Relaxed surfaces of KBa3Nb2Zr2O12 (P-4m2)

Miller indices refer to the conventional cell with roughly a = 5.8 Å, c = 8.2 Å. A slab's termination, or an adsorbate's site, needn't be the most stable one. Unless it was free, the lattice is the bulk crystal's, which may come from another functional.

A (001) slab (6 Ba, 2 K, 4 Nb, 24 O and 4 Zr atoms), relaxed in r2SCAN with the first 20 atoms held:
40
Lattice="5.8406 0 0 0 5.8406 0 0 0 30.3393" pbc="T T F"
O 0 2.92 12.049
Ba 0 0 12.087
O 2.92 0 12.126
Ba 2.92 2.92 12.087
O 1.508 1.442 14.128
O 4.333 1.442 14.128
O 1.508 4.399 14.128
O 4.333 4.399 14.128
Nb 2.92 0 14.174
Zr 0 2.92 14.175
K 0 0 16.219
O 2.92 0 16.164
Ba 2.92 2.92 16.219
O 0 2.92 16.275
Zr 2.92 0 18.263
O 1.442 1.508 18.311
O 4.399 1.508 18.311
Nb 0 2.92 18.265
O 1.442 4.333 18.311
O 4.399 4.333 18.311
O 2.92 0 7.938
K 0 0 7.975
O 0 2.92 8.041
Ba 2.92 2.92 8.025
Zr 2.92 0 9.901
Nb 0 2.92 9.921
O 1.448 1.523 10.032
O 4.393 1.523 10.032
O 1.448 4.317 10.032
O 4.393 4.317 10.032
Ba 0 0 20.382
O 2.92 0 20.404
O 0 2.92 20.378
Ba 2.92 2.92 20.402
Nb 2.92 0 22.309
O 1.499 1.421 22.407
O 4.342 1.421 22.407
Zr 0 2.92 22.371
O 1.499 4.42 22.407
O 4.342 4.42 22.407

A (102) slab (12 Ba, 4 K, 8 Nb, 48 O and 8 Zr atoms), relaxed in r2SCAN with the first 36 atoms held:
80
Lattice="5.8406 0 0 0 14.3087 0 0 0 29.2956" pbc="T T F"
K 0 0.005 12.109
Zr 0 3.569 12.091
O 2.92 7.137 12.078
Ba 0 7.159 12.109
Nb 0 10.748 12.126
O 2.92 0.037 12.155
O 1.442 9.569 12.905
O 4.399 9.569 12.905
O 1.508 2.389 12.984
O 4.333 2.389 12.984
Nb 2.92 1.186 13.779
O 0 4.797 13.827
Ba 2.92 4.775 13.796
Zr 2.92 8.365 13.814
O 0 11.897 13.751
Ba 2.92 11.929 13.796
O 1.508 0.035 14.649
O 4.333 0.035 14.649
O 1.442 7.107 14.646
O 4.399 7.107 14.646
Ba 0 2.391 15.483
O 2.92 2.369 15.451
Nb 0 5.98 15.499
K 0 9.545 15.483
O 2.92 9.577 15.528
Zr 0 13.11 15.465
O 1.442 4.801 16.278
O 4.399 4.801 16.278
O 1.508 11.93 16.357
O 4.333 11.93 16.357
O 0 7.129 17.124
O 0 0.029 17.201
Ba 2.92 0.007 17.169
Zr 2.92 3.597 17.187
Ba 2.92 7.161 17.169
Nb 2.92 10.727 17.153
O 5.839 1.933 7.417
O 0.003 9.437 7.472
K 5.837 4.513 8.401
Ba 0.061 11.675 8.51
Nb 0.003 1.054 8.943
Zr 0.001 8.18 8.868
O 2.827 11.641 8.888
O 2.926 4.553 8.965
O 4.368 14.271 9.338
O 1.515 0.024 9.354
O 1.545 7.095 9.502
O 4.294 7.103 9.506
O 5.828 2.38 10.303
Nb 2.921 5.811 10.282
O 0.009 9.528 10.35
Zr 2.922 12.964 10.304
Ba 2.919 2.366 10.519
Ba 2.923 9.492 10.478
O 4.411 11.854 11.238
O 1.495 4.786 11.285
O 4.35 4.792 11.288
O 1.411 11.882 11.268
O 1.539 9.545 18.043
O 1.47 2.366 18.068
O 4.365 2.358 18.062
O 4.315 9.564 18.063
K 0.002 4.792 18.773
Ba 5.839 11.928 18.761
O 2.912 11.923 18.922
Nb 0.001 1.335 18.993
O 2.931 4.81 18.962
Zr 5.84 8.484 18.978
O 1.422 0.099 19.835
O 4.428 0.082 19.828
O 1.461 7.165 19.958
O 4.363 7.197 19.971
O 5.82 2.523 20.399
Nb 2.921 6.064 20.372
O 0.06 9.826 20.382
Zr 2.921 13.221 20.429
Ba 2.933 2.556 20.596
Ba 2.881 9.744 20.743
O 2.921 4.959 21.785
O 2.921 11.975 21.832

A (210) slab (12 Ba, 4 K, 8 Nb, 48 O and 8 Zr atoms), relaxed in r2SCAN with the first 30 atoms held:
80
Lattice="8.2638 0 0 0 13.0599 0 0 0 26.2807" pbc="T T F"
O 0.056 0 11.203
Nb 2.046 0 11.203
O 4.093 0 11.203
Zr 6.22 0 11.203
Ba 0 6.53 11.203
Ba 4.132 6.53 11.203
O 6.173 8.484 11.805
O 2.091 1.908 11.861
O 6.173 1.997 11.89
O 2.091 8.454 11.894
Zr 2.044 3.918 12.509
O 4.17 3.918 12.509
Nb 6.218 3.918 12.509
O 8.208 3.918 12.509
K 0 10.448 12.509
Ba 4.132 10.448 12.509
O 6.173 5.839 13.127
O 2.091 12.441 13.124
O 2.091 5.928 13.157
O 6.173 12.412 13.213
Ba 0 1.306 13.815
Ba 4.132 1.306 13.815
O 0.056 7.836 13.815
Nb 2.046 7.836 13.815
O 4.093 7.836 13.815
Zr 6.22 7.836 13.815
O 6.173 3.26 14.417
O 2.091 3.23 14.505
O 2.091 9.744 14.473
O 6.173 9.833 14.502
O 2.032 10.292 8.118
O 6.213 10.085 8.164
O 0.002 5.035 8.43
O 4.151 4.99 8.585
Ba 4.131 11.735 8.608
Ba 0.008 11.779 8.621
Nb 1.894 5.348 8.714
Zr 6.123 5.377 8.716
O 2.116 7.152 9.074
O 6.099 0.608 9.278
O 6.175 7.178 9.307
O 2.138 0.581 9.366
Zr 2.063 9.224 9.719
Nb 6.222 9.25 9.797
Ba 4.122 2.45 9.901
K 8.254 2.481 9.896
O 8.201 9.14 9.924
O 4.186 9.193 9.942
O 2.068 4.456 10.423
O 6.23 4.532 10.493
O 6.186 11.038 10.64
O 2.097 11.145 10.681
K 0.007 5.246 15.052
Ba 4.126 5.236 15.071
Zr 2.037 11.662 15.15
Nb 6.227 11.665 15.145
O 4.173 11.837 15.095
O 8.2 11.77 15.15
O 2.094 7.045 15.703
O 6.176 7.043 15.767
O 6.177 0.628 15.905
O 2.079 0.696 16.018
Nb 2.032 2.673 16.322
Zr 6.219 2.698 16.331
O 0.043 2.494 16.373
O 4.098 2.471 16.416
Ba 4.091 9.104 16.868
Ba 0.049 9.174 16.993
O 6.092 11.162 16.995
O 2.194 11.151 17.079
O 6.162 4.414 17.346
O 2.084 4.226 17.354
O 4.178 6.345 17.53
Ba 4.125 12.916 17.492
K 8.261 12.937 17.55
Zr 2.058 6.418 17.618
Nb 6.229 6.433 17.553
O 8.196 6.364 17.57
O 2.048 8.181 18.326
O 6.179 8.041 18.416
